Relaxed structures: Pm-3m KMnF3(110) on P21/c As2Se3(010)

2 cells of KMnF3(110) on 2 of As2Se3(010), with [001] along [100]; the film is strained by +4.0% and +2.9% in the plane and −2.2% along its normal. The learned potential PET-MAD placed the film on the substrate, for up to three pairs of terminations. DFT then relaxed up to 6 Å on each side of the interface, with the rest of the substrate held and the rest of the film rigid, and the same atoms of each slab alone.

The interface (40 As, 84 F, 28 K, 28 Mn and 60 Se atoms), relaxed in r2SCAN+rVV10:
240
Lattice="8.6126 0 0 -0.1093 12.1222 0 0 0 57.6" pbc="T T F"
Se 2.314 10.37 7.057
Se 6.62 10.37 7.057
Se 2.379 4.961 7.213
Se 6.686 4.961 7.213
As 3.853 12.05 7.907
As 8.16 12.05 7.907
As 3.94 3.297 8.049
As 8.246 3.297 8.049
Se 0.331 7.639 8.106
Se 4.638 7.639 8.106
Se 2.532 1.573 9.046
Se 6.838 1.573 9.046
As 1.745 9.346 9.14
As 6.052 9.346 9.14
As 1.745 6.024 9.259
As 6.051 6.024 9.259
Se 0.171 11.004 9.965
Se 4.478 11.004 9.965
Se 0.216 4.325 10.141
Se 4.523 4.325 10.141
Se 4.123 7.921 12.041
Se 8.43 7.921 12.041
Se 4.177 1.185 12.326
Se 8.484 1.185 12.326
As 2.615 6.195 12.889
As 6.922 6.195 12.889
As 2.608 2.859 13.107
As 6.914 2.859 13.107
Se 1.806 10.65 13.154
Se 6.112 10.65 13.154
Se 4.013 4.589 14.114
Se 8.32 4.589 14.114
As 0.4 8.92 14.16
As 4.707 8.92 14.16
As 0.517 0.134 14.379
As 4.823 0.134 14.379
Se 1.97 7.246 14.941
Se 6.276 7.246 14.941
Se 2.025 1.86 15.226
Se 6.331 1.86 15.226
Se 2.172 10.262 17.032
Se 6.478 10.262 17.032
Se 2.227 4.877 17.317
Se 6.534 4.877 17.317
As 3.68 11.988 17.88
As 7.987 11.988 17.88
As 3.797 3.203 18.098
As 8.103 3.203 18.098
Se 0.184 7.533 18.145
Se 4.49 7.533 18.145
Se 2.392 1.472 19.105
Se 6.698 1.472 19.105
As 1.589 9.264 19.151
As 5.895 9.264 19.151
As 1.582 5.927 19.37
As 5.888 5.927 19.37
Se 0.02 10.938 19.932
Se 4.326 10.938 19.932
Se 0.074 4.201 20.217
Se 4.38 4.201 20.217
Se 4.123 7.921 22.023
Se 8.43 7.921 22.023
Se 4.177 1.185 22.308
Se 8.484 1.185 22.308
As 2.615 6.195 22.871
As 6.922 6.195 22.871
As 2.608 2.859 23.089
As 6.914 2.859 23.089
Se 1.806 10.65 23.136
Se 6.112 10.65 23.136
Se 4.013 4.589 24.096
Se 8.32 4.589 24.096
As 0.4 8.92 24.142
As 4.707 8.92 24.142
As 0.517 0.134 24.361
As 4.823 0.134 24.361
Se 1.97 7.246 24.923
Se 6.276 7.246 24.923
Se 2.025 1.86 25.208
Se 6.331 1.86 25.208
Se 6.503 10.349 27.12
Se 2.195 10.351 27.118
Se 2.119 4.804 27.256
Se 6.426 4.804 27.257
Se 0.153 7.606 27.951
Se 4.457 7.605 27.953
As 3.667 12.047 28.044
As 7.973 12.048 28.044
As 3.698 3.183 28.141
As 8.005 3.184 28.141
As 1.553 9.198 29.143
As 5.858 9.197 29.143
Se 2.302 1.484 29.181
Se 6.609 1.485 29.182
As 1.49 6.016 29.217
As 5.797 6.017 29.218
Se 0.087 10.879 30.084
Se 4.393 10.879 30.085
Se 4.212 4.412 30.166
Se 8.518 4.412 30.167
F 0.318 7.636 31.38
F 4.625 7.636 31.38
F 0.282 1.45 31.596
F 4.587 1.45 31.596
Mn 0.215 9.229 32.542
Mn 4.52 9.229 32.542
K 2.434 0.38 32.57
K 6.74 0.379 32.569
Mn 0.305 3.137 32.595
Mn 4.611 3.137 32.595
K 2.45 6.446 32.592
K 6.755 6.449 32.593
F 2.371 9.306 32.664
F 6.677 9.31 32.663
F 2.445 3.256 32.761
F 6.75 3.254 32.76
F 0.29 4.927 33.695
F 4.599 4.928 33.695
F 0.214 10.903 33.742
F 4.517 10.903 33.741
F 0.216 7.906 34.126
F 4.527 7.906 34.126
F 0.316 1.883 34.239
F 4.622 1.884 34.239
Mn 0.32 0.135 35.366
F 2.474 0.075 35.403
Mn 4.627 0.136 35.366
F 6.78 0.071 35.402
K 2.458 3.158 35.439
K 6.765 3.169 35.437
Mn 0.271 6.199 35.364
F 2.422 6.177 35.397
Mn 4.576 6.198 35.364
F 6.729 6.175 35.399
K 2.383 9.255 35.416
K 6.689 9.253 35.417
F 0.314 1.633 36.812
F 4.62 1.633 36.812
F 0.286 4.664 36.812
F 4.592 4.664 36.812
F 0.259 7.694 36.812
F 4.565 7.694 36.812
F 0.232 10.725 36.812
F 4.538 10.725 36.812
K 2.48 0.118 38.248
K 6.787 0.118 38.248
Mn 0.3 3.148 38.248
F 2.453 3.148 38.248
Mn 4.606 3.148 38.248
F 6.759 3.148 38.248
K 2.426 6.179 38.248
K 6.732 6.179 38.248
Mn 0.245 9.21 38.248
F 2.398 9.21 38.248
Mn 4.551 9.21 38.248
F 6.705 9.21 38.248
F 0.314 1.633 39.685
F 4.62 1.633 39.685
F 0.286 4.664 39.685
F 4.592 4.664 39.685
F 0.259 7.694 39.685
F 4.565 7.694 39.685
F 0.232 10.725 39.685
F 4.538 10.725 39.685
Mn 0.327 0.118 41.121
F 2.48 0.118 41.121
Mn 4.633 0.118 41.121
F 6.787 0.118 41.121
K 2.453 3.148 41.121
K 6.759 3.148 41.121
Mn 0.272 6.179 41.121
F 2.426 6.179 41.121
Mn 4.579 6.179 41.121
F 6.732 6.179 41.121
K 2.398 9.21 41.121
K 6.705 9.21 41.121
F 0.314 1.633 42.557
F 4.62 1.633 42.557
F 0.286 4.664 42.557
F 4.592 4.664 42.557
F 0.259 7.694 42.557
F 4.565 7.694 42.557
F 0.232 10.725 42.557
F 4.538 10.725 42.557
K 2.48 0.118 43.994
K 6.787 0.118 43.994
Mn 0.3 3.148 43.994
F 2.453 3.148 43.994
Mn 4.606 3.148 43.994
F 6.759 3.148 43.994
K 2.426 6.179 43.994
K 6.732 6.179 43.994
Mn 0.245 9.21 43.994
F 2.398 9.21 43.994
Mn 4.551 9.21 43.994
F 6.705 9.21 43.994
F 0.314 1.633 45.43
F 4.62 1.633 45.43
F 0.286 4.664 45.43
F 4.592 4.664 45.43
F 0.259 7.694 45.43
F 4.565 7.694 45.43
F 0.232 10.725 45.43
F 4.538 10.725 45.43
K 2.454 3.191 46.7
K 6.759 3.192 46.701
K 2.399 9.252 46.7
K 6.705 9.253 46.701
Mn 0.322 0.121 46.793
F 2.481 0.082 46.765
Mn 4.629 0.121 46.793
F 6.787 0.082 46.765
F 2.426 6.143 46.765
F 6.732 6.143 46.765
Mn 0.268 6.182 46.793
Mn 4.574 6.182 46.793
F 0.313 1.721 47.991
F 4.619 1.721 47.989
F 0.258 7.782 47.991
F 4.564 7.782 47.989
F 0.286 4.865 48.38
F 4.593 4.865 48.38
F 0.232 10.926 48.38
F 4.538 10.926 48.38
F 2.453 3.334 49.316
F 6.757 3.333 49.318
F 2.398 9.395 49.316
F 6.703 9.394 49.318
Mn 0.308 3.18 49.371
Mn 4.614 3.179 49.372
Mn 0.253 9.241 49.371
Mn 4.559 9.241 49.372
K 2.459 0.582 49.622
K 6.763 0.583 49.621
K 2.405 6.643 49.622
K 6.708 6.644 49.621
F 0.295 1.858 50.679
F 4.599 1.859 50.68
F 0.24 7.919 50.679
F 4.545 7.92 50.68

The strained slab of Pm-3m KMnF3(110) alone (84 F, 28 K and 28 Mn atoms), relaxed in r2SCAN+rVV10:
140
Lattice="8.6126 0 0 -0.1093 12.1222 0 0 0 33.6" pbc="T T F"
F 0.334 1.626 7.153
F 4.635 1.625 7.152
F 0.275 7.687 7.153
F 4.583 7.688 7.153
K 2.492 0.458 8.176
K 6.797 0.463 8.177
K 2.436 6.524 8.177
K 6.743 6.521 8.176
Mn 0.332 3.191 8.299
Mn 4.63 3.19 8.299
Mn 0.271 9.252 8.3
Mn 4.579 9.252 8.3
F 2.48 3.334 8.429
F 6.782 3.336 8.428
F 2.422 9.397 8.425
F 6.73 9.392 8.429
F 0.312 4.982 9.311
F 4.617 4.983 9.315
F 0.257 11.044 9.315
F 4.565 11.043 9.312
F 0.336 1.887 9.892
F 4.642 1.886 9.892
F 0.283 7.947 9.892
F 4.584 7.949 9.893
Mn 0.352 0.131 11.036
Mn 4.659 0.131 11.036
Mn 0.298 6.192 11.036
Mn 4.604 6.192 11.035
F 2.507 0.089 11.081
F 6.812 0.089 11.081
F 2.45 6.149 11.082
F 6.758 6.151 11.081
K 2.482 3.149 11.154
K 6.788 3.151 11.151
K 2.426 9.213 11.152
K 6.733 9.209 11.153
F 0.341 1.621 12.493
F 4.647 1.621 12.493
F 0.313 4.651 12.493
F 4.62 4.651 12.493
F 0.286 7.682 12.493
F 4.592 7.682 12.493
F 0.259 10.712 12.493
F 4.565 10.712 12.493
K 2.508 0.105 13.929
K 6.814 0.105 13.929
Mn 0.327 3.136 13.929
F 2.48 3.136 13.929
Mn 4.633 3.136 13.929
F 6.787 3.136 13.929
K 2.453 6.166 13.929
K 6.759 6.166 13.929
Mn 0.273 9.197 13.929
F 2.426 9.197 13.929
Mn 4.579 9.197 13.929
F 6.732 9.197 13.929
F 0.341 1.621 15.366
F 4.647 1.621 15.366
F 0.313 4.651 15.366
F 4.62 4.651 15.366
F 0.286 7.682 15.366
F 4.592 7.682 15.366
F 0.259 10.712 15.366
F 4.565 10.712 15.366
Mn 0.354 0.105 16.802
F 2.508 0.105 16.802
Mn 4.661 0.105 16.802
F 6.814 0.105 16.802
K 2.48 3.136 16.802
K 6.787 3.136 16.802
Mn 0.3 6.166 16.802
F 2.453 6.166 16.802
Mn 4.606 6.166 16.802
F 6.759 6.166 16.802
K 2.426 9.197 16.802
K 6.732 9.197 16.802
F 0.341 1.621 18.238
F 4.647 1.621 18.238
F 0.313 4.651 18.238
F 4.62 4.651 18.238
F 0.286 7.682 18.238
F 4.592 7.682 18.238
F 0.259 10.712 18.238
F 4.565 10.712 18.238
K 2.508 0.105 19.675
K 6.814 0.105 19.675
Mn 0.327 3.136 19.675
F 2.48 3.136 19.675
Mn 4.633 3.136 19.675
F 6.787 3.136 19.675
K 2.453 6.166 19.675
K 6.759 6.166 19.675
Mn 0.273 9.197 19.675
F 2.426 9.197 19.675
Mn 4.579 9.197 19.675
F 6.732 9.197 19.675
F 0.341 1.621 21.111
F 4.647 1.621 21.111
F 0.313 4.651 21.111
F 4.62 4.651 21.111
F 0.286 7.682 21.111
F 4.592 7.682 21.111
F 0.259 10.712 21.111
F 4.565 10.712 21.111
F 2.508 0.069 22.446
F 6.815 0.069 22.445
K 2.481 3.178 22.381
K 6.787 3.18 22.382
F 2.454 6.13 22.446
F 6.76 6.13 22.445
K 2.426 9.239 22.381
K 6.732 9.241 22.382
Mn 0.35 0.109 22.474
Mn 4.656 0.108 22.474
Mn 0.295 6.17 22.474
Mn 4.601 6.169 22.474
F 0.34 1.708 23.672
F 4.646 1.709 23.67
F 0.285 7.77 23.672
F 4.592 7.77 23.67
F 0.314 4.853 24.061
F 4.62 4.852 24.061
F 0.259 10.914 24.061
F 4.565 10.913 24.061
F 2.48 3.322 24.997
F 6.785 3.321 24.999
F 2.425 9.383 24.997
F 6.73 9.382 24.999
Mn 0.335 3.167 25.052
Mn 4.641 3.167 25.053
Mn 0.281 9.228 25.052
Mn 4.587 9.228 25.053
K 2.486 0.57 25.303
K 6.79 0.571 25.302
K 2.432 6.631 25.303
K 6.736 6.632 25.302
F 0.322 1.845 26.36
F 4.627 1.847 26.361
F 0.267 7.906 26.36
F 4.572 7.908 26.361
